Relaxed structures: P-4m2 InGaAs2(100) [zincblende (110)] on R-3m RbHoSe2(10-14)

3 cells of InGaAs2(100) on 2 of RbHoSe2(10-14), with [010] along [1-210]; the film is strained by +4.1% and +1.1% in the plane and −1.7% along its normal. The learned potential PET-MAD placed the film on the substrate, for up to three pairs of terminations. DFT then relaxed up to 6 Å on each side of the interface, with the rest of the substrate held and the rest of the film rigid, and the same atoms of each slab alone.

The interface (36 As, 18 Ga, 12 Ho, 18 In, 12 Rb and 24 Se atoms), relaxed in r2SCAN+rVV10:
120
Lattice="4.1762 0 0 0 18.5086 0 0 0 56" pbc="T T F"
Se 0.002 2.468 7.399
Rb 2.094 8.978 7.388
Se 0.002 11.722 7.399
Rb 2.094 18.232 7.388
Se 0 6.285 7.848
Se 0 15.54 7.848
Ho 2.086 4.283 7.886
Ho 2.086 13.538 7.886
Se 2.087 4.351 10.646
Se 2.087 13.605 10.646
Rb 0.001 1.654 10.715
Ho 4.174 6.362 10.732
Rb 0.001 10.908 10.715
Ho 4.174 15.616 10.732
Se 2.087 8.289 10.94
Se 2.087 17.543 10.94
Se 0 6.275 13.642
Se 0 15.529 13.642
Rb 2.088 3.6 13.863
Ho 2.088 8.228 13.863
Rb 2.088 12.855 13.863
Ho 2.088 17.482 13.863
Se 0 0.926 14.083
Se 0 10.18 14.083
Se 2.088 8.159 16.729
Se 2.088 17.414 16.729
Ho 0 0.858 16.949
Rb 0 5.485 16.949
Ho 0 10.112 16.949
Rb 0 14.739 16.949
Se 2.088 2.811 17.17
Se 2.088 12.065 17.17
Se 4.171 0.777 19.77
Se 4.17 10.062 19.831
Ho 2.083 2.681 19.978
Rb 2.084 7.31 20.094
Ho 2.083 12.018 20.097
Rb 2.083 16.716 20.06
Se 4.17 4.683 20.271
Se 4.169 13.956 20.324
Se 2.076 2.433 22.718
Rb 0.067 9.088 22.982
Ho 4.165 4.27 23.072
Se 2.081 12.028 23.096
Ho 4.166 14.012 23.17
Se 2.073 16.036 23.273
Se 2.079 6.149 23.704
Rb 4.162 0.172 23.825
As 4.152 3.159 25.875
In 2.065 4.754 26.079
As 4.109 9.087 26.097
As 4.149 14.813 26.082
In 2.061 16.334 26.07
In 2.022 10.571 26.433
As 2.056 0.079 27.673
Ga 4.144 1.587 27.809
As 2.04 6.389 28.099
Ga 4.126 7.755 28.134
As 2.047 12.463 28.183
Ga 4.138 13.802 28.252
In 2.046 17.041 29.936
As 4.133 2.892 29.991
In 2.044 4.567 30.032
In 2.046 10.714 30.137
As 4.134 15.382 30.118
As 4.134 9.136 30.156
As 2.046 0.104 32.093
Ga 4.133 1.512 32.095
As 2.046 6.273 32.093
Ga 4.133 7.682 32.095
As 2.046 12.443 32.093
Ga 4.133 13.851 32.095
As 4.133 2.957 34.124
In 2.044 4.593 34.123
As 4.133 9.127 34.124
In 2.044 10.762 34.123
As 4.133 15.296 34.124
In 2.044 16.932 34.123
As 2.046 0.104 36.152
Ga 4.133 1.512 36.154
As 2.046 6.273 36.152
Ga 4.133 7.682 36.154
As 2.046 12.443 36.152
Ga 4.133 13.851 36.154
As 4.133 2.957 38.183
In 2.044 4.593 38.182
As 4.133 9.127 38.183
In 2.044 10.762 38.182
As 4.133 15.296 38.183
In 2.044 16.932 38.182
As 2.046 0.104 40.211
Ga 4.133 1.512 40.213
As 2.046 6.273 40.211
Ga 4.133 7.682 40.213
As 2.046 12.443 40.211
Ga 4.133 13.851 40.213
As 4.133 2.957 42.242
In 2.044 4.593 42.241
As 4.133 9.127 42.242
In 2.044 10.762 42.241
As 4.133 15.296 42.242
In 2.044 16.932 42.241
Ga 4.137 1.499 44.244
Ga 4.137 7.668 44.244
Ga 4.137 13.838 44.244
As 2.05 0.08 44.3
As 2.05 6.25 44.3
As 2.05 12.419 44.3
As 4.141 2.98 46.255
As 4.141 9.149 46.255
As 4.141 15.319 46.255
In 2.054 4.616 46.426
In 2.054 10.785 46.426
In 2.054 16.955 46.426
Ga 4.137 1.122 47.839
Ga 4.137 7.291 47.839
Ga 4.137 13.461 47.839
As 2.051 0.012 48.588
As 2.051 6.182 48.588
As 2.051 12.351 48.588

The strained slab of P-4m2 InGaAs2(100) [zincblende (110)] alone (36 As, 18 Ga and 18 In atoms), relaxed in r2SCAN+rVV10:
72
Lattice="4.1762 0 0 0 18.5086 0 0 0 35.84" pbc="T T F"
As 4.115 2.766 6.548
As 4.114 8.935 6.55
As 4.114 15.106 6.546
In 2.027 4.17 7.189
In 2.026 10.338 7.19
In 2.026 16.509 7.187
As 2.033 0.112 8.713
Ga 4.122 1.517 8.682
As 2.033 6.28 8.714
Ga 4.122 7.685 8.683
As 2.033 12.452 8.715
Ga 4.122 13.858 8.681
As 4.12 2.926 10.764
In 2.034 4.584 10.784
As 4.121 9.096 10.764
In 2.034 10.754 10.784
As 4.121 15.265 10.764
In 2.034 16.923 10.784
As 2.032 0.105 12.799
Ga 4.119 1.513 12.801
As 2.032 6.274 12.799
Ga 4.119 7.683 12.801
As 2.032 12.444 12.799
Ga 4.119 13.852 12.801
As 4.119 2.958 14.83
In 2.03 4.594 14.829
As 4.119 9.128 14.83
In 2.03 10.763 14.829
As 4.119 15.297 14.83
In 2.03 16.933 14.829
As 2.032 0.105 16.858
Ga 4.119 1.513 16.86
As 2.032 6.274 16.858
Ga 4.119 7.683 16.86
As 2.032 12.444 16.858
Ga 4.119 13.852 16.86
As 4.119 2.958 18.889
In 2.03 4.594 18.888
As 4.119 9.128 18.889
In 2.03 10.763 18.888
As 4.119 15.297 18.889
In 2.03 16.933 18.888
As 2.032 0.105 20.917
Ga 4.119 1.513 20.919
As 2.032 6.274 20.917
Ga 4.119 7.683 20.919
As 2.032 12.444 20.917
Ga 4.119 13.852 20.919
As 4.119 2.958 22.948
In 2.03 4.594 22.947
As 4.119 9.128 22.948
In 2.03 10.763 22.947
As 4.119 15.297 22.948
In 2.03 16.933 22.947
As 2.035 0.081 25.006
Ga 4.123 1.5 24.95
As 2.035 6.251 25.006
Ga 4.123 7.669 24.95
As 2.035 12.421 25.006
Ga 4.123 13.839 24.95
As 4.127 2.981 26.961
As 4.127 9.15 26.961
As 4.127 15.32 26.961
In 2.04 4.617 27.132
In 2.04 10.786 27.132
In 2.04 16.956 27.132
Ga 4.122 1.123 28.545
Ga 4.122 7.292 28.545
Ga 4.122 13.462 28.545
As 2.037 0.013 29.294
As 2.037 6.183 29.294
As 2.037 12.352 29.294

The interface (36 As, 18 Ga, 12 Ho, 18 In, 12 Rb and 24 Se atoms), relaxed in r2SCAN+rVV10:
120
Lattice="4.1762 0 0 0 18.5086 0 0 0 56" pbc="T T F"
Se 0.002 2.468 7.423
Rb 2.094 8.978 7.412
Se 0.002 11.722 7.423
Rb 2.094 18.232 7.412
Ho 2.086 4.283 7.91
Se 0 6.285 7.872
Ho 2.086 13.538 7.91
Se 0 15.54 7.872
Rb 0.001 1.654 10.739
Se 2.087 4.351 10.67
Rb 0.001 10.908 10.739
Se 2.087 13.605 10.67
Ho 4.174 6.362 10.756
Ho 4.174 15.616 10.756
Se 2.087 8.289 10.965
Se 2.087 17.543 10.965
Se 0 6.275 13.666
Se 0 15.529 13.666
Rb 2.088 3.6 13.887
Ho 2.088 8.228 13.887
Rb 2.088 12.855 13.887
Ho 2.088 17.482 13.887
Se 0 0.926 14.107
Se 0 10.18 14.107
Se 2.088 8.159 16.753
Se 2.088 17.414 16.753
Ho 0 0.858 16.974
Rb 0 5.485 16.974
Ho 0 10.112 16.974
Rb 0 14.739 16.974
Se 2.088 2.811 17.194
Se 2.088 12.065 17.194
Se 0.001 10.045 19.782
Se 4.174 0.796 19.854
Ho 2.09 11.938 20.021
Ho 2.076 2.768 20.097
Rb 2.07 16.565 20.057
Rb 2.086 7.494 20.161
Se 4.167 4.724 20.306
Se 0 13.946 20.394
Se 2.102 11.553 22.746
Se 2.056 2.738 23.002
Rb 3.821 18.301 23.006
Ho 4.158 4.669 23.136
Ho 0.014 13.384 23.199
Se 2.09 6.723 23.419
Rb 0.009 9.309 23.997
Se 2.103 15.154 24.114
As 0.037 12.268 25.917
As 0.024 5.399 26.013
Ga 2.112 6.701 26.037
As 0.175 18.28 26.106
Ga 2.124 13.628 26.163
Ga 2.257 0.882 26.756
As 2.133 8.695 27.797
In 0.046 10.425 27.87
In 0.081 16.577 28.126
As 2.163 15.002 28.197
In 0.079 4.191 28.278
As 2.173 2.634 28.378
Ga 2.151 7.401 30.039
As 0.065 12.009 30.054
Ga 2.155 13.451 30.142
As 0.067 5.994 30.167
As 0.06 18.232 30.182
Ga 2.149 1.076 30.27
As 2.152 2.591 32.177
In 0.063 4.226 32.176
As 2.152 8.76 32.177
In 0.063 10.396 32.176
As 2.152 14.93 32.177
In 0.063 16.565 32.176
Ga 2.152 1.146 34.207
As 0.065 5.907 34.205
Ga 2.152 7.315 34.207
As 0.065 12.076 34.205
Ga 2.152 13.485 34.207
As 0.065 18.245 34.205
As 2.152 2.591 36.236
In 0.063 4.226 36.235
As 2.152 8.76 36.236
In 0.063 10.396 36.235
As 2.152 14.93 36.236
In 0.063 16.565 36.235
Ga 2.152 1.146 38.266
As 0.065 5.907 38.264
Ga 2.152 7.315 38.266
As 0.065 12.076 38.264
Ga 2.152 13.485 38.266
As 0.065 18.245 38.264
As 2.152 2.591 40.295
In 0.063 4.226 40.294
As 2.152 8.76 40.295
In 0.063 10.396 40.294
As 2.152 14.93 40.295
In 0.063 16.565 40.294
Ga 2.152 1.146 42.325
As 0.065 5.907 42.323
Ga 2.152 7.315 42.325
As 0.065 12.076 42.323
Ga 2.152 13.485 42.325
As 0.065 18.245 42.323
In 0.067 4.212 44.336
In 0.067 10.381 44.336
In 0.067 16.551 44.336
As 2.156 2.556 44.363
As 2.156 8.726 44.363
As 2.156 14.895 44.363
Ga 2.161 1.144 46.443
As 0.072 5.914 46.404
Ga 2.161 7.314 46.443
As 0.072 12.083 46.404
Ga 2.161 13.483 46.443
As 0.072 18.253 46.404
In 0.068 3.799 47.931
In 0.068 9.968 47.931
In 0.068 16.138 47.931
As 2.158 2.396 48.575
As 2.158 8.566 48.575
As 2.158 14.735 48.575

The strained slab of P-4m2 InGaAs2(100) [zincblende (110)] alone (36 As, 18 Ga and 18 In atoms), relaxed in r2SCAN+rVV10:
72
Lattice="4.1762 0 0 0 18.5086 0 0 0 35.84" pbc="T T F"
As 0.054 5.821 6.548
As 0.054 11.991 6.548
As 0.054 18.16 6.548
Ga 2.142 0.749 7.31
Ga 2.142 6.919 7.31
Ga 2.142 13.088 7.31
In 0.055 4.258 8.709
In 0.055 10.428 8.709
In 0.055 16.597 8.709
As 2.143 2.628 8.879
As 2.143 8.798 8.879
As 2.143 14.967 8.879
As 0.056 5.895 10.829
As 0.056 12.064 10.829
As 0.056 18.234 10.829
Ga 2.144 1.141 10.894
Ga 2.144 7.311 10.894
Ga 2.144 13.48 10.894
As 2.143 2.598 12.894
In 0.053 4.233 12.893
As 2.143 8.767 12.894
In 0.053 10.402 12.893
As 2.143 14.937 12.894
In 0.053 16.572 12.893
Ga 2.143 1.153 14.924
As 0.055 5.913 14.922
Ga 2.143 7.322 14.924
As 0.055 12.083 14.922
Ga 2.143 13.492 14.924
As 0.055 18.253 14.922
As 2.143 2.598 16.953
In 0.053 4.233 16.952
As 2.143 8.767 16.953
In 0.053 10.402 16.952
As 2.143 14.937 16.953
In 0.053 16.572 16.952
Ga 2.143 1.153 18.983
As 0.055 5.913 18.981
Ga 2.143 7.322 18.983
As 0.055 12.083 18.981
Ga 2.143 13.492 18.983
As 0.055 18.253 18.981
As 2.143 2.598 21.012
In 0.053 4.233 21.011
As 2.143 8.767 21.012
In 0.053 10.402 21.011
As 2.143 14.937 21.012
In 0.053 16.572 21.011
Ga 2.143 1.153 23.042
As 0.055 5.913 23.04
Ga 2.143 7.322 23.042
As 0.055 12.083 23.04
Ga 2.143 13.492 23.042
As 0.055 18.253 23.04
As 2.146 2.563 25.08
In 0.057 4.219 25.053
As 2.146 8.733 25.08
In 0.057 10.388 25.053
As 2.146 14.902 25.08
In 0.057 16.558 25.053
As 0.063 5.921 27.121
As 0.063 12.09 27.121
As 0.063 18.26 27.121
Ga 2.151 1.151 27.16
Ga 2.151 7.321 27.16
Ga 2.151 13.49 27.16
In 0.058 3.806 28.648
In 0.058 9.975 28.648
In 0.058 16.145 28.648
As 2.148 2.403 29.292
As 2.148 8.573 29.292
As 2.148 14.742 29.292
